Relaxed crystal structures

Zr2AlGe2 (P4/mbm), relaxed in r2SCAN:
{"group": "P4/mbm", "cell": {"a": 6.879, "c": 3.859}, "sites": [["Zr", "4h", 0.1632, 0.6632, 0.5], ["Al", "2a", 0, 0, 0], ["Ge", "4g", 0.3601, 0.8601, 0]]}

Sc2AlGe2 (Immm), relaxed in r2SCAN:
{"group": "Immm", "cell": {"a": 8.086, "b": 5.792, "c": 3.942}, "sites": [["Sc", "4f", 0.2106, 0.5, 0], ["Al", "2a", 0, 0, 0], ["Ge", "4h", 0, 0.2841, 0.5]]}

Sc2AlGe2 (C2/m), relaxed in r2SCAN:
{"group": "C2/m", "cell": {"a": 10.433, "b": 4.046, "c": 9.654, "beta": 115.33}, "sites": [["Sc", "4i", -0.0107, 0, 0.3226], ["Sc", "4i", 0.1836, 0, 0.1038], ["Al", "4i", 0.2934, 0, 0.6682], ["Ge", "4i", 0.3596, 0, 0.4334], ["Ge", "4i", 0.4583, 0, 0.1064]]}

Zr2AlGe2 (Pmmn), relaxed in r2SCAN:
{"group": "Pmmn", "origin": 2, "cell": {"a": 3.862, "b": 3.847, "c": 12.437}, "sites": [["Zr", "2b", 0.25, 0.75, 0.8158], ["Zr", "2a", 0.25, 0.25, 0.5877], ["Al", "2a", 0.25, 0.25, -0.0013], ["Ge", "2b", 0.25, 0.75, 0.2062], ["Ge", "2a", 0.25, 0.25, 0.3655]]}

Ti2AlGe2 (Pmmn), relaxed in r2SCAN:
{"group": "Pmmn", "origin": 2, "cell": {"a": 3.702, "b": 3.711, "c": 11.528}, "sites": [["Ti", "2b", 0.25, 0.75, 0.8121], ["Ti", "2a", 0.25, 0.25, 0.5951], ["Al", "2a", 0.25, 0.25, -0.0019], ["Ge", "2b", 0.25, 0.75, 0.2036], ["Ge", "2a", 0.25, 0.25, 0.371]]}

Sc2AlGe2 (P4/mbm), relaxed in PBE:
{"group": "P4/mbm", "cell": {"a": 6.752, "c": 4.048}, "sites": [["Sc", "4h", 0.1744, 0.6744, 0.5], ["Al", "2a", 0, 0, 0], ["Ge", "4g", 0.3681, 0.8681, 0]]}

Y2AlGe2 (Immm), relaxed in PBE:
{"group": "Immm", "cell": {"a": 8.742, "b": 5.978, "c": 4.123}, "sites": [["Y", "4f", 0.2115, 0.5, 0], ["Al", "2a", 0, 0, 0], ["Ge", "4h", 0, 0.2831, 0.5]]}
